Relaxed crystal structures

Y3CuGeSe7 (P63), relaxed in HSE06:
{"group": "P6_3", "cell": {"a": 10.289, "c": 6.091}, "sites": [["Y", "6c", 0.1361, 0.3566, 0], ["Cu", "2a", 0, 0, 0.4376], ["Ge", "2b", "1/3", "2/3", 0.5844], ["Se", "2b", "1/3", "2/3", 0.2013], ["Se", "6c", 0.095, 0.5758, 0.7484], ["Se", "6c", 0.1035, 0.2628, 0.4599]]}

KY2CuSe4 (Cmcm), relaxed in HSE06:
{"group": "Cmcm", "cell": {"a": 4.115, "b": 13.998, "c": 14.337}, "sites": [["K", "4c", 0, 0.1126, 0.25], ["Y", "8f", 0, 0.3657, 0.0644], ["Cu", "4c", 0, 0.84, 0.25], ["Se", "8f", 0, 0.7354, 0.1109], ["Se", "4c", 0, 0.4355, 0.25], ["Se", "4a", 0, 0, 0]]}

YCu3Se3 (R-3), relaxed in HSE06:
{"group": "R-3", "cell": {"a": 7.015, "c": 19.826}, "sites": [["Y", "6c", 0, 0, 0.3337], ["Cu", "18f", 0.6647, -0.0145, 0.208], ["Se", "18f", 0.6723, 0.0016, 0.0817]]}

Na3YCu2Se4 (P21/m), relaxed in HSE06:
{"group": "P2_1/m", "cell": {"a": 8.335, "b": 4.121, "c": 12.708, "beta": 90.51}, "sites": [["Cu", "2e", 0.1311, 0.25, 0.0035], ["Cu", "2e", 0.3787, 0.75, 0.0046], ["Se", "2e", 0.3827, 0.25, 0.1278], ["Se", "2e", 0.8712, 0.25, 0.1109], ["Na", "2e", 0.1173, 0.75, 0.167], ["Na", "2e", 0.6374, 0.75, 0.1732], ["Y", "2e", 0.3717, 0.25, 0.3815], ["Na", "2e", 0.8828, 0.25, 0.3842], ["Se", "2e", 0.1433, 0.75, 0.3833], ["Se", "2e", 0.6128, 0.75, 0.393]]}

Na2YCuSe3 (P21/m), relaxed in HSE06:
{"group": "P2_1/m", "cell": {"a": 8.356, "b": 4.121, "c": 19.135, "beta": 103.47}, "sites": [["Cu", "2e", 0.1314, 0.25, 0.0023], ["Cu", "2e", 0.3799, 0.75, 0.003], ["Se", "2e", 0.4264, 0.25, 0.0865], ["Se", "2e", 0.9104, 0.25, 0.076], ["Na", "2e", 0.1762, 0.75, 0.114], ["Na", "2e", 0.697, 0.75, 0.1173], ["Y", "2e", 0.5062, 0.25, 0.2613], ["Na", "2e", 0.0178, 0.25, 0.2611], ["Se", "2e", 0.2774, 0.75, 0.262], ["Se", "2e", 0.7506, 0.75, 0.2667], ["Y", "2e", 0.8388, 0.75, 0.4211], ["Na", "2e", 0.3391, 0.75, 0.4208], ["Se", "2e", 0.5993, 0.25, 0.4149], ["Se", "2e", 0.0782, 0.25, 0.4252]]}

Na3YCu2Se4 (Pmma), relaxed in HSE06:
{"group": "Pmma", "cell": {"a": 5.817, "b": 5.728, "c": 12.882}, "sites": [["Cu", "4g", 0, 0.2437, 0], ["Se", "2e", 0.25, 0, 0.1294], ["Se", "2f", 0.25, 0.5, 0.8879], ["Na", "2e", 0.25, 0, 0.8235], ["Na", "2f", 0.25, 0.5, 0.1663], ["Y", "2e", 0.25, 0, 0.381], ["Na", "2f", 0.25, 0.5, 0.6112], ["Se", "2e", 0.25, 0, 0.6018], ["Se", "2f", 0.25, 0.5, 0.3786]]}

K2YCuSe3 (P21/m), relaxed in HSE06:
{"group": "P2_1/m", "cell": {"a": 9.235, "b": 4.16, "c": 21.839, "beta": 106.58}, "sites": [["Cu", "2e", 0.2073, 0.25, -0.0323], ["Cu", "2e", 0.3971, 0.75, -0.0069], ["Se", "2e", 0.4058, 0.25, 0.066], ["Se", "2e", 0.8784, 0.25, 0.0897], ["K", "2e", 0.1626, 0.75, 0.0951], ["K", "2e", 0.6504, 0.75, 0.1383], ["Y", "2e", 0.526, 0.25, 0.2936], ["K", "2e", 0.0152, 0.25, 0.2541], ["Se", "2e", 0.3124, 0.75, 0.2673], ["Se", "2e", 0.7428, 0.75, 0.2911], ["Y", "2e", 0.8465, 0.75, 0.4287], ["K", "2e", 0.3307, 0.75, 0.4212], ["Se", "2e", 0.6227, 0.25, 0.4251], ["Se", "2e", 0.061, 0.25, 0.4334]]}

Na2YCuSe3 (P63/mmc), relaxed in HSE06:
{"group": "P6_3/mmc", "cell": {"a": 4.137, "c": 22.058}, "sites": [["Y", "2a", 0, 0, 0], ["Se", "4f", "1/3", "2/3", 0.0722], ["Na", "4f", "1/3", "2/3", 0.6573], ["Cu", "2c", "1/3", "2/3", 0.25], ["Se", "2b", 0, 0, 0.25]]}

Na2YCuSe3 (P63/mmc), relaxed in HSE06:
{"group": "P6_3/mmc", "cell": {"a": 4.117, "c": 22.743}, "sites": [["Y", "2a", 0, 0, 0], ["Se", "4f", "1/3", "2/3", 0.0704], ["Na", "4f", "1/3", "2/3", 0.6556], ["Se", "2c", "1/3", "2/3", 0.25], ["Cu", "2b", 0, 0, 0.25]]}
